Relaxed structures from a DFT study of Al at the coincidence interface of Rh(111) with β-Si3N4(0001)

They can include metastable forms and reference structures, such as a clean host or a free molecule. Learned potentials proposed many of the starting structures, and made any amorphous part.

A periodic cell (AlN96Rh124Si72), relaxed in r2SCAN with the first 67 atoms held:
293
Lattice="13.4368 0 0 -6.7184 11.6366 0 0 0 22.7301" pbc="T T T"
Rh 10.272 2.327 1.402
Rh 6.217 4.758 1.366
Rh -0.51 6.887 1.366
Rh 3.595 9.337 1.402
Rh -5.709 11.634 1.366
Rh -0.433 11.614 1.402
Rh -0.466 2.345 1.535
Rh 4.921 2.306 1.535
Rh 8.904 4.659 1.485
Rh 2.261 6.991 1.535
Rh -1.768 9.264 1.485
Rh 6.298 9.356 1.485
Rh 11.728 0.051 1.618
Rh 7.529 2.377 1.618
Rh 0.896 9.215 1.618
Rh 3.647 0.031 1.661
Rh 8.957 0.002 1.681
Rh 2.267 2.318 1.717
Rh -1.8 4.586 1.661
Rh 0.871 4.637 1.717
Rh 3.578 4.687 1.717
Rh -3.114 6.835 1.651
Rh 4.869 7.025 1.661
Rh 7.474 7.039 1.651
Rh -4.362 9.404 1.651
N 11.208 1.064 20.898
N 2.041 1.397 20.892
N 6.912 1.42 20.898
N 4.489 4.951 20.892
N 0.186 5.294 20.892
N 8.804 5.269 20.897
N -2.246 8.872 20.897
N 6.876 9.138 20.897
N 2.033 9.158 20.898
Si 5.164 1.6 20.961
Si -1.199 2.488 20.961
Si 9.484 3.67 20.998
Si -1.53 5.523 21.014
Si 5.545 6.323 21.014
Si 2.751 7.554 20.961
Si 5.152 9.348 20.998
Si -1.201 10.26 20.998
Si -4.018 11.432 21.014
N -2.229 3.908 21.07
N 4.496 7.736 21.07
N -2.269 11.634 21.07
N 2.239 3.881 22.198
N 8.957 0.002 22.286
Si 10.708 0.246 22.33
Si 7.87 1.396 22.33
Si 1.521 2.25 22.301
N -0.155 2.424 22.279
N 4.697 2.535 22.279
Si 4.01 4.075 22.301
Si 1.185 5.318 22.301
N 2.175 6.682 22.279
N -4.48 7.76 22.282
Si 1.574 10 22.33
N 9.006 2.753 22.417
Si 8.342 6.039 22.371
N 6.59 6.101 22.415
N -1.86 6.539 22.415
Si -2.683 8.087 22.371
Si 7.775 9.152 22.371
N 4.597 10.22 22.417
N -0.169 10.305 22.417
N -4.733 10.638 22.415
Rh 6.275 1.536 3.686
Rh 11.625 1.558 3.684
Rh 8.926 6.186 3.75
Rh -3.102 8.52 3.749
Rh 2.251 8.549 3.687
Rh 0.881 1.531 3.763
Rh 3.628 1.554 3.824
Rh 8.956 1.559 3.805
Rh -0.471 3.84 3.827
Rh 4.95 3.88 3.764
Rh 7.606 3.884 3.812
Rh 10.295 3.857 3.808
Rh -1.782 6.194 3.792
Rh 0.881 6.229 3.76
Rh 3.559 6.247 3.825
Rh 6.254 6.203 3.793
Rh -0.449 8.526 3.813
Rh 4.909 8.553 3.801
Rh 7.608 8.573 3.75
Rh -4.474 10.877 3.791
Rh -1.771 10.868 3.808
Rh 0.888 10.859 3.807
Rh 3.587 10.861 3.812
Rh 6.278 10.866 3.813
Rh 2.239 3.878 3.875
Rh 2.222 0.792 5.942
Rh -0.427 5.437 5.943
Rh 4.919 5.409 5.943
Rh 8.955 7.758 5.884
Rh 4.953 0.787 5.99
Rh 7.623 0.788 5.972
Rh 10.306 0.761 5.974
Rh 12.968 0.782 5.981
Rh 0.871 3.105 6.013
Rh 3.593 3.083 6.013
Rh 6.276 3.085 5.984
Rh 8.967 3.107 6.003
Rh 11.638 3.075 5.993
Rh 7.605 5.423 5.967
Rh 10.293 5.43 5.967
Rh 2.251 5.451 6.009
Rh -1.784 7.755 5.968
Rh 0.906 7.773 5.983
Rh 3.562 7.777 5.992
Rh 6.271 7.765 5.963
Rh -5.825 10.095 5.97
Rh -3.133 10.08 5.967
Rh -0.458 10.091 6.003
Rh 2.22 10.088 5.974
Rh 4.924 10.076 6.002
Rh 0.888 0.009 8.128
Rh 3.533 0.027 8.096
Rh 6.264 4.643 8.134
Rh -1.744 4.683 8.101
Rh 4.928 6.929 8.098
Rh -3.176 7.006 8.135
Rh -0.441 6.984 8.133
Rh 7.651 7.005 8.13
Rh -4.483 9.264 8.136
Al 2.237 11.635 8.134
Rh 6.276 0.047 8.163
Rh 2.229 2.328 8.164
Rh 10.336 2.299 8.165
Rh 7.645 2.373 8.202
Rh 3.584 4.646 8.158
Rh 0.902 4.663 8.16
Rh 8.994 4.67 8.188
Rh -1.826 9.335 8.188
Rh 0.833 9.313 8.206
Rh 3.54 9.293 8.164
Rh 6.262 9.271 8.188
Rh 4.947 11.586 8.201
Rh -0.43 2.321 8.269
Rh 4.921 2.343 8.271
Rh 2.226 6.968 8.267
Rh 6.341 6.199 10.189
Rh -1.823 6.271 10.191
Rh -4.521 10.805 10.188
Rh 9.002 1.523 10.31
Rh 10.468 3.848 10.298
Rh 2.242 3.877 10.294
Rh 4.819 8.406 10.299
Rh 3.536 10.833 10.311
Rh 0.895 10.913 10.311
Rh -1.849 11.017 10.296
Rh 11.641 1.407 10.364
Rh 6.397 1.625 10.367
Rh 2.112 8.602 10.363
Rh 6.266 10.777 10.448
Rh 0.93 1.468 10.511
Rh 3.549 1.704 10.513
Rh -0.298 3.827 10.511
Rh 4.982 3.947 10.51
Rh 7.691 3.922 10.468
Rh 3.467 6.1 10.516
Rh 0.807 6.212 10.505
Rh 8.993 6.209 10.457
Rh 7.592 8.5 10.472
Rh -3.157 8.566 10.468
Rh -0.527 8.578 10.463
N 2.078 1.363 12.281
Si 9.313 3.696 12.329
N 4.493 4.995 12.277
N 0.145 5.271 12.278
N 8.63 5.277 12.286
Si -1.577 5.552 12.318
Si 5.599 6.345 12.317
N -2.168 8.712 12.289
N 6.976 9.267 12.295
Si 5.269 9.478 12.328
Si -1.14 10.094 12.328
Si -4.022 11.367 12.319
N 11.229 1.209 12.39
N 6.773 1.357 12.391
Si 5.082 1.554 12.369
Si -1.192 2.576 12.368
N 11.08 3.946 12.386
Si 2.83 7.501 12.37
N 4.598 7.823 12.386
N 2.153 9.063 12.389
N -2.242 11.497 12.386
N 2.239 3.877 13.588
N 2.24 11.635 13.613
Si 10.699 0.241 13.677
Si 7.877 1.384 13.678
Si 1.558 2.276 13.678
Si 3.965 4.088 13.677
Si 1.193 5.267 13.677
Si 8.232 6.165 13.712
N -4.477 7.754 13.667
Si -2.738 7.92 13.714
Si 7.947 9.176 13.718
Si 1.58 10.006 13.676
N 4.733 10.29 13.75
N -0.175 2.505 13.77
N 4.635 2.473 13.77
N 8.877 2.828 13.752
N -2.035 6.344 13.786
N 6.514 6.345 13.785
N 2.257 6.654 13.77
N -0.171 10.151 13.751
N -4.479 10.576 13.788
N 11.198 1.041 15.168
N 2.009 1.417 15.151
N 6.935 1.418 15.169
Si 5.194 1.612 15.186
Si -1.2 2.452 15.186
Si 9.434 3.684 15.176
N 11.191 3.867 15.156
N 4.485 4.909 15.15
N 0.223 5.307 15.151
N 8.724 5.295 15.162
Si -1.529 5.474 15.196
Si 5.506 6.343 15.195
Si 2.724 7.569 15.186
N 4.473 7.768 15.155
N -2.23 8.785 15.162
N 2.022 9.174 15.168
N 6.943 9.188 15.165
Si 5.194 9.38 15.175
Si -1.19 10.205 15.175
Si -3.978 11.452 15.196
N -2.227 11.635 15.156
N 8.958 0 16.59
Si 10.704 0.192 16.599
Si 7.918 1.416 16.599
Si 1.53 2.268 16.595
N -0.221 2.442 16.621
N 4.713 2.467 16.621
N 8.941 2.85 16.625
N 2.239 3.878 16.58
Si 3.988 4.07 16.595
Si 1.199 5.298 16.595
Si 8.248 6.148 16.607
N -2.005 6.34 16.634
N 6.494 6.323 16.634
N 2.225 6.727 16.622
N -4.479 7.757 16.604
Si -2.73 7.947 16.607
Si 7.919 9.177 16.609
Si 1.533 10.028 16.598
N -0.221 10.196 16.624
N 4.716 10.226 16.624
N -4.489 10.608 16.635
N 11.211 1.026 18.045
N 2.001 1.409 18.041
N 6.942 1.439 18.046
N 4.497 4.908 18.04
N 0.219 5.321 18.041
N 8.722 5.29 18.049
N -2.224 8.789 18.049
N 2.001 9.172 18.045
N 4.477 -0.001 18.087
Si 5.188 1.609 18.062
Si -1.202 2.461 18.062
Si 9.45 3.688 18.073
N -2.24 3.881 18.087
Si -1.533 5.493 18.087
Si 5.523 6.339 18.086
Si 2.731 7.569 18.062
N 4.481 7.758 18.086
N 6.937 9.196 18.05
Si 5.186 9.367 18.073
Si -1.2 10.22 18.073
Si -3.991 11.442 18.087
N 8.957 0.001 19.508
Si 10.706 0.184 19.481
Si 7.925 1.424 19.481
Si 1.523 2.269 19.476
N -0.226 2.452 19.494
N 4.708 2.459 19.494
N 8.962 2.844 19.524
N 2.239 3.88 19.49
Si 3.992 4.066 19.476
Si 1.201 5.305 19.477
Si 8.258 6.145 19.492
N 6.508 6.318 19.533
N -2.008 6.358 19.533
N 2.234 6.729 19.494
N -4.48 7.759 19.513
Si -2.732 7.96 19.493
Si 7.909 9.171 19.493
Si 1.523 10.032 19.48
N -0.225 10.22 19.523
N 4.699 10.212 19.523
N -4.503 10.6 19.533

A periodic cell (AlN96Rh124Si72), relaxed in r2SCAN with the first 67 atoms held:
293
Lattice="13.4368 0 0 -6.7184 11.6366 0 0 0 22.7301" pbc="T T T"
Rh 10.272 2.327 1.402
Rh 6.217 4.758 1.366
Rh -0.51 6.887 1.366
Rh 3.595 9.337 1.402
Rh -5.709 11.634 1.366
Rh -0.433 11.614 1.402
Rh -0.466 2.345 1.535
Rh 4.921 2.306 1.535
Rh 8.904 4.659 1.485
Rh 2.261 6.991 1.535
Rh -1.768 9.264 1.485
Rh 6.298 9.356 1.485
Rh 11.728 0.051 1.618
Rh 7.529 2.377 1.618
Rh 0.896 9.215 1.618
Rh 3.647 0.031 1.661
Rh 8.957 0.002 1.681
Rh 2.267 2.318 1.717
Rh -1.8 4.586 1.661
Rh 0.871 4.637 1.717
Rh 3.578 4.687 1.717
Rh -3.114 6.835 1.651
Rh 4.869 7.025 1.661
Rh 7.474 7.039 1.651
Rh -4.362 9.404 1.651
N 11.208 1.064 20.898
N 2.041 1.397 20.892
N 6.912 1.42 20.898
N 4.489 4.951 20.892
N 0.186 5.294 20.892
N 8.804 5.269 20.897
N -2.246 8.872 20.897
N 6.876 9.138 20.897
N 2.033 9.158 20.898
Si 5.164 1.6 20.961
Si -1.199 2.488 20.961
Si 9.484 3.67 20.998
Si -1.53 5.523 21.014
Si 5.545 6.323 21.014
Si 2.751 7.554 20.961
Si 5.152 9.348 20.998
Si -1.201 10.26 20.998
Si -4.018 11.432 21.014
N -2.229 3.908 21.07
N 4.496 7.736 21.07
N -2.269 11.634 21.07
N 2.239 3.881 22.198
N 8.957 0.002 22.286
Si 10.708 0.246 22.33
Si 7.87 1.396 22.33
Si 1.521 2.25 22.301
N -0.155 2.424 22.279
N 4.697 2.535 22.279
Si 4.01 4.075 22.301
Si 1.185 5.318 22.301
N 2.175 6.682 22.279
N -4.48 7.76 22.282
Si 1.574 10 22.33
N 9.006 2.753 22.417
Si 8.342 6.039 22.371
N 6.59 6.101 22.415
N -1.86 6.539 22.415
Si -2.683 8.087 22.371
Si 7.775 9.152 22.371
N 4.597 10.22 22.417
N -0.169 10.305 22.417
N -4.733 10.638 22.415
Rh 6.289 1.533 3.685
Rh 11.613 1.553 3.688
Rh 8.923 6.182 3.75
Rh -3.102 8.506 3.737
Rh 2.247 8.558 3.693
Rh 7.609 8.574 3.749
Rh 0.872 1.535 3.756
Rh 3.625 1.548 3.831
Rh 8.953 1.565 3.796
Rh -0.471 3.84 3.829
Rh 4.942 3.876 3.769
Rh 7.599 3.887 3.805
Rh 10.294 3.859 3.804
Rh -1.781 6.191 3.79
Rh 0.881 6.226 3.761
Rh 3.557 6.247 3.827
Rh 6.25 6.201 3.792
Rh -0.454 8.522 3.813
Rh 4.907 8.549 3.797
Rh -4.471 10.88 3.799
Rh -1.778 10.868 3.808
Rh 0.88 10.855 3.801
Rh 3.591 10.858 3.801
Rh 6.283 10.867 3.809
Rh 2.237 3.873 3.881
Rh 10.308 0.769 5.949
Rh -0.432 5.437 5.949
Rh -4.48 7.761 5.881
Rh 2.228 0.776 5.98
Rh 4.94 0.777 5.997
Rh 7.618 0.789 5.958
Rh 12.97 0.782 5.975
Rh 0.874 3.102 6.021
Rh 3.587 3.074 6.024
Rh 6.271 3.086 5.987
Rh 8.961 3.114 5.992
Rh 11.64 3.078 5.99
Rh 2.251 5.446 6.014
Rh 4.921 5.407 5.955
Rh 7.604 5.426 5.957
Rh 10.293 5.437 5.965
Rh -1.787 7.757 5.971
Rh 0.901 7.772 5.984
Rh 3.559 7.775 5.989
Rh 6.273 7.765 5.96
Rh -5.822 10.096 5.973
Rh -3.139 10.085 5.978
Rh -0.466 10.086 6.004
Rh 2.218 10.085 5.958
Rh 4.928 10.075 5.991
Rh 0.857 0.012 8.127
Rh 8.972 0.001 8.134
Al 3.56 0.056 8.117
Rh 6.283 4.648 8.135
Rh -1.758 4.668 8.097
Rh 4.913 6.947 8.098
Rh -3.179 7.009 8.13
Rh -0.426 6.989 8.139
Rh 7.641 6.997 8.129
Rh -4.49 9.258 8.131
Rh 6.28 0.046 8.164
Rh 2.23 2.33 8.178
Rh 10.334 2.31 8.156
Rh 7.644 2.37 8.188
Rh 3.589 4.644 8.166
Rh 0.889 4.685 8.166
Rh 8.995 4.673 8.178
Rh -1.829 9.34 8.183
Rh 0.83 9.32 8.21
Rh 3.539 9.286 8.16
Rh 6.262 9.274 8.181
Rh 4.918 11.585 8.186
Rh -0.427 2.319 8.271
Rh 4.929 2.346 8.27
Rh 2.227 6.972 8.273
Rh 6.338 6.207 10.187
Rh -1.828 6.267 10.182
Rh -4.511 10.827 10.165
Rh 8.997 1.557 10.322
Rh 10.468 3.844 10.294
Rh 2.238 3.887 10.303
Rh 4.81 8.407 10.298
Rh 3.561 10.812 10.341
Rh 0.867 10.9 10.343
Rh -1.858 11.03 10.268
Rh 11.632 1.406 10.361
Rh 6.395 1.625 10.362
Rh 7.681 3.914 10.45
Rh -3.166 8.578 10.45
Rh 2.105 8.604 10.367
Rh 6.258 10.786 10.422
Rh 0.924 1.471 10.512
Rh 3.533 1.703 10.507
Rh -0.3 3.833 10.508
Rh 4.978 3.954 10.505
Rh 3.466 6.101 10.52
Rh 0.807 6.215 10.514
Rh 8.988 6.213 10.461
Rh 7.585 8.507 10.46
Rh -0.529 8.58 10.487
N 2.081 1.363 12.28
Si 9.311 3.695 12.326
N 4.496 5 12.278
N 0.145 5.271 12.278
N 8.642 5.282 12.286
Si -1.578 5.552 12.312
Si 5.605 6.35 12.318
N -2.149 8.717 12.271
N 6.976 9.268 12.291
Si 5.269 9.486 12.327
Si -1.118 10.106 12.319
Si -4.02 11.366 12.307
N 11.244 1.208 12.389
N 6.774 1.354 12.389
Si 5.083 1.556 12.363
Si -1.184 2.577 12.365
N 11.081 3.945 12.38
Si 2.832 7.502 12.371
N 4.601 7.827 12.384
N 2.158 9.064 12.392
N -2.238 11.498 12.362
N 8.963 0.002 13.615
N 2.243 3.879 13.583
Si 10.704 0.243 13.676
Si 7.881 1.385 13.676
Si 1.563 2.277 13.675
Si 3.969 4.091 13.674
Si 1.196 5.268 13.676
Si 8.241 6.171 13.711
N -4.468 7.76 13.659
Si -2.728 7.927 13.702
Si 7.949 9.178 13.711
Si 1.585 10.01 13.678
N -0.169 2.51 13.77
N 4.638 2.475 13.765
N 8.877 2.832 13.752
N -2.03 6.348 13.779
N 6.521 6.348 13.784
N 2.259 6.655 13.771
N -0.165 10.156 13.753
N 4.737 10.293 13.753
N -4.474 10.578 13.779
N 2.012 1.418 15.149
N 4.49 4.91 15.148
N 0.226 5.309 15.149
N 4.494 0.001 15.151
N 11.202 1.044 15.168
N 6.937 1.42 15.167
Si 5.196 1.614 15.182
Si -1.197 2.455 15.184
Si 9.436 3.687 15.175
N 11.193 3.87 15.152
N 8.729 5.299 15.162
Si -1.526 5.478 15.191
Si 5.511 6.344 15.194
Si 2.727 7.57 15.186
N 4.477 7.769 15.154
N -2.225 8.787 15.156
N 2.026 9.176 15.169
N 6.948 9.19 15.162
Si 5.198 9.382 15.175
Si -1.187 10.209 15.173
Si -3.974 11.453 15.19
N 8.96 0.001 16.591
Si 10.707 0.194 16.598
Si 7.92 1.417 16.598
Si 1.532 2.269 16.593
N -0.218 2.444 16.621
N 4.715 2.468 16.619
N 8.942 2.852 16.624
N 2.242 3.88 16.577
Si 3.991 4.071 16.593
Si 1.201 5.299 16.594
Si 8.251 6.15 16.606
N -2.002 6.343 16.63
N 6.497 6.324 16.634
N 2.227 6.728 16.622
N -4.476 7.759 16.602
Si -2.727 7.949 16.602
Si 7.922 9.179 16.606
Si 1.535 10.03 16.599
N -0.218 10.198 16.624
N 4.72 10.227 16.623
N -4.486 10.61 16.631
N 11.213 1.028 18.045
N 2.002 1.41 18.04
N 6.943 1.441 18.045
N 4.499 4.909 18.039
N 0.22 5.322 18.039
N 8.724 5.291 18.049
N -2.222 8.79 18.047
N 2.002 9.173 18.046
N 6.939 9.197 18.049
N 4.479 0 18.085
Si 5.189 1.61 18.061
Si -1.2 2.462 18.061
Si 9.451 3.689 18.073
N -2.239 3.883 18.085
Si -1.532 5.495 18.084
Si 5.524 6.34 18.085
Si 2.732 7.569 18.062
N 4.482 7.759 18.086
Si 5.188 9.368 18.073
Si -1.199 10.221 18.072
Si -3.989 11.443 18.085
N 8.958 0.002 19.509
Si 10.707 0.184 19.48
Si 7.925 1.425 19.481
Si 1.524 2.269 19.476
N -0.225 2.453 19.494
N 4.709 2.46 19.493
N 8.962 2.845 19.523
N 2.239 3.881 19.489
Si 3.993 4.067 19.475
Si 1.201 5.306 19.476
Si 8.258 6.146 19.492
N 6.509 6.319 19.533
N -2.007 6.359 19.532
N 2.235 6.729 19.494
N -4.479 7.76 19.513
Si -2.731 7.961 19.491
Si 7.91 9.172 19.493
Si 1.523 10.032 19.48
N -0.225 10.22 19.523
N 4.7 10.213 19.523
N -4.502 10.601 19.532

A periodic cell (AlN96Rh124Si72), relaxed in r2SCAN with the first 67 atoms held:
293
Lattice="13.4368 0 0 -6.7184 11.6366 0 0 0 22.7301" pbc="T T T"
Rh 10.272 2.327 1.402
Rh 6.217 4.758 1.366
Rh -0.51 6.887 1.366
Rh 3.595 9.337 1.402
Rh -5.709 11.634 1.366
Rh -0.433 11.614 1.402
Rh -0.466 2.345 1.535
Rh 4.921 2.306 1.535
Rh 8.904 4.659 1.485
Rh 2.261 6.991 1.535
Rh -1.768 9.264 1.485
Rh 6.298 9.356 1.485
Rh 11.728 0.051 1.618
Rh 7.529 2.377 1.618
Rh 0.896 9.215 1.618
Rh 3.647 0.031 1.661
Rh 8.957 0.002 1.681
Rh 2.267 2.318 1.717
Rh -1.8 4.586 1.661
Rh 0.871 4.637 1.717
Rh 3.578 4.687 1.717
Rh -3.114 6.835 1.651
Rh 4.869 7.025 1.661
Rh 7.474 7.039 1.651
Rh -4.362 9.404 1.651
N 11.208 1.064 20.898
N 2.041 1.397 20.892
N 6.912 1.42 20.898
N 4.489 4.951 20.892
N 0.186 5.294 20.892
N 8.804 5.269 20.897
N -2.246 8.872 20.897
N 6.876 9.138 20.897
N 2.033 9.158 20.898
Si 5.164 1.6 20.961
Si -1.199 2.488 20.961
Si 9.484 3.67 20.998
Si -1.53 5.523 21.014
Si 5.545 6.323 21.014
Si 2.751 7.554 20.961
Si 5.152 9.348 20.998
Si -1.201 10.26 20.998
Si -4.018 11.432 21.014
N -2.229 3.908 21.07
N 4.496 7.736 21.07
N -2.269 11.634 21.07
N 2.239 3.881 22.198
N 8.957 0.002 22.286
Si 10.708 0.246 22.33
Si 7.87 1.396 22.33
Si 1.521 2.25 22.301
N -0.155 2.424 22.279
N 4.697 2.535 22.279
Si 4.01 4.075 22.301
Si 1.185 5.318 22.301
N 2.175 6.682 22.279
N -4.48 7.76 22.282
Si 1.574 10 22.33
N 9.006 2.753 22.417
Si 8.342 6.039 22.371
N 6.59 6.101 22.415
N -1.86 6.539 22.415
Si -2.683 8.087 22.371
Si 7.775 9.152 22.371
N 4.597 10.22 22.417
N -0.169 10.305 22.417
N -4.733 10.638 22.415
Rh 6.282 1.534 3.693
Rh 11.62 1.551 3.691
Rh 4.963 3.885 3.749
Rh -3.104 8.518 3.748
Rh 2.249 8.556 3.692
Rh 7.609 8.57 3.747
Rh 0.887 1.536 3.766
Rh 3.625 1.558 3.827
Rh 8.955 1.563 3.797
Rh -0.481 3.841 3.816
Rh 7.606 3.89 3.806
Rh 10.293 3.857 3.803
Rh -1.782 6.194 3.795
Rh 0.883 6.222 3.764
Rh 3.559 6.242 3.83
Rh 6.254 6.207 3.796
Rh 8.928 6.185 3.751
Rh -0.451 8.519 3.808
Rh 4.909 8.549 3.798
Rh -4.473 10.876 3.787
Rh -1.775 10.869 3.805
Rh 0.883 10.853 3.797
Rh 3.593 10.857 3.802
Rh 6.283 10.867 3.812
Rh 2.242 3.875 3.88
Rh 8.956 7.759 5.883
Rh 2.224 0.79 5.953
Rh 4.946 0.787 5.987
Rh 7.618 0.788 5.954
Rh 10.31 0.764 5.956
Rh 12.979 0.778 5.983
Rh 0.888 3.098 6.032
Rh 3.58 3.084 6.023
Rh 6.274 3.085 5.984
Rh 8.964 3.113 5.987
Rh 11.644 3.074 5.996
Rh -0.428 5.432 5.956
Rh 2.253 5.439 6.018
Rh 4.923 5.406 5.955
Rh 7.601 5.423 5.967
Rh 10.297 5.427 5.965
Rh -1.787 7.75 5.962
Rh 0.904 7.764 5.98
Rh 3.562 7.771 5.988
Rh 6.276 7.765 5.959
Rh -5.82 10.093 5.972
Rh -3.135 10.079 5.97
Rh -0.461 10.086 5.991
Rh 2.222 10.08 5.957
Rh 4.932 10.075 5.995
Rh 0.877 0.02 8.138
Rh 3.555 0.039 8.1
Rh 6.269 4.623 8.132
Rh -1.75 4.663 8.099
Rh -3.179 6.999 8.132
Rh -0.443 7.007 8.136
Rh 4.926 6.953 8.097
Rh 7.655 7.003 8.13
Rh -4.477 9.268 8.129
Rh 2.239 11.632 8.135
Rh 6.27 0.042 8.155
Al 2.208 2.321 8.229
Rh 10.317 2.304 8.159
Rh 7.665 2.366 8.193
Rh 3.588 4.641 8.172
Rh 0.905 4.658 8.173
Rh 8.991 4.671 8.18
Rh -1.816 9.312 8.179
Rh 0.841 9.316 8.193
Rh 3.542 9.285 8.158
Rh 6.258 9.254 8.183
Rh 4.948 11.583 8.198
Rh -0.437 2.323 8.264
Rh 4.92 2.345 8.26
Rh 2.225 6.966 8.27
Rh 6.333 6.192 10.18
Rh -1.828 6.261 10.182
Rh -4.516 10.803 10.18
Rh 9.005 1.55 10.336
Rh 10.473 3.836 10.295
Rh 2.24 3.855 10.303
Rh 4.805 8.396 10.299
Rh 3.567 10.807 10.328
Rh 0.864 10.892 10.322
Rh -1.837 11.012 10.292
Rh 11.635 1.397 10.36
Rh 6.402 1.611 10.361
Rh 2.112 8.597 10.364
Rh 0.932 1.468 10.485
Rh 3.534 1.672 10.463
Rh -0.295 3.825 10.518
Rh 4.968 3.927 10.515
Rh 7.681 3.908 10.454
Rh 3.468 6.089 10.518
Rh 0.806 6.206 10.498
Rh 8.986 6.206 10.459
Rh 7.593 8.494 10.466
Rh -3.156 8.557 10.468
Rh -0.515 8.569 10.456
Rh 6.265 10.768 10.451
N 2.079 1.372 12.281
Si 9.308 3.691 12.326
N 4.487 4.996 12.274
N 0.142 5.267 12.274
N 8.636 5.278 12.285
Si -1.582 5.552 12.314
Si 5.599 6.344 12.312
N -2.174 8.722 12.29
N 6.968 9.28 12.284
Si 5.256 9.483 12.328
Si -1.139 10.099 12.329
Si -4.026 11.38 12.314
N 11.242 1.205 12.39
N 6.775 1.362 12.389
Si 5.088 1.564 12.357
Si -1.191 2.577 12.368
N 11.076 3.944 12.383
Si 2.828 7.499 12.369
N 4.597 7.822 12.384
N 2.152 9.061 12.389
N -2.242 11.508 12.372
N 8.959 -0.001 13.615
N 2.237 3.878 13.587
Si 10.7 0.242 13.677
Si 7.879 1.385 13.677
Si 1.558 2.276 13.676
Si 3.962 4.09 13.674
Si 1.19 5.266 13.675
Si 8.232 6.168 13.71
N 8.955 7.758 13.662
Si -2.742 7.925 13.712
Si 7.942 9.183 13.709
Si 1.579 10.008 13.675
N -0.174 2.509 13.771
N 4.633 2.476 13.761
N 8.876 2.829 13.753
N -2.037 6.348 13.782
N 6.513 6.343 13.78
N 2.254 6.653 13.769
N -0.172 10.152 13.752
N 4.729 10.29 13.754
N -4.48 10.58 13.781
N 4.485 4.909 15.148
N 0.221 5.31 15.149
N 4.489 0 15.151
N 11.198 1.043 15.168
N 2.008 1.418 15.151
N 6.933 1.419 15.167
Si 5.192 1.614 15.18
Si -1.2 2.454 15.185
Si 9.433 3.686 15.175
N 11.19 3.869 15.155
N 8.724 5.297 15.16
Si -1.531 5.477 15.193
Si 5.506 6.343 15.192
Si 2.722 7.569 15.184
N 4.472 7.767 15.154
N -2.232 8.787 15.162
N 2.021 9.175 15.167
N 6.942 9.191 15.16
Si 5.192 9.381 15.176
Si -1.192 10.207 15.175
Si -3.98 11.454 15.193
N 8.957 0.001 16.59
Si 10.703 0.193 16.598
Si 7.917 1.417 16.598
Si 1.529 2.269 16.594
N -0.222 2.443 16.622
N 4.712 2.467 16.617
N 8.939 2.851 16.625
N 2.238 3.88 16.579
Si 3.987 4.07 16.593
Si 1.197 5.298 16.593
Si 8.247 6.149 16.605
N -2.006 6.342 16.633
N 6.493 6.323 16.631
N 2.224 6.728 16.621
N -4.48 7.758 16.603
Si -2.732 7.948 16.607
Si 7.918 9.178 16.605
Si 1.532 10.029 16.598
N -0.222 10.197 16.624
N 4.715 10.226 16.625
N -4.49 10.609 16.632
N 11.211 1.027 18.045
N 2 1.409 18.04
N 6.941 1.44 18.045
N 4.497 4.908 18.039
N 0.218 5.321 18.04
N 8.721 5.29 18.049
N -2.225 8.789 18.049
N 2 9.172 18.045
N 6.937 9.197 18.049
N 4.476 -0.001 18.085
Si 5.187 1.609 18.06
Si -1.203 2.461 18.062
Si 9.449 3.688 18.073
N -2.241 3.882 18.086
Si -1.534 5.494 18.086
Si 5.522 6.34 18.085
Si 2.73 7.569 18.062
N 4.48 7.758 18.086
Si 5.185 9.367 18.073
Si -1.201 10.221 18.073
Si -3.992 11.443 18.085
N 8.957 0.001 19.508
Si 10.706 0.184 19.481
Si 7.924 1.425 19.48
Si 1.523 2.269 19.476
N -0.226 2.453 19.494
N 4.708 2.459 19.493
N 8.961 2.845 19.524
N 2.239 3.88 19.49
Si 3.992 4.066 19.476
Si 1.2 5.305 19.476
Si 8.257 6.145 19.492
N 6.507 6.319 19.532
N -2.008 6.358 19.533
N 2.234 6.729 19.494
N -4.48 7.759 19.513
Si -2.733 7.96 19.492
Si 7.909 9.172 19.492
Si 1.522 10.032 19.48
N -0.226 10.22 19.523
N 4.698 10.213 19.524
N -4.503 10.6 19.533
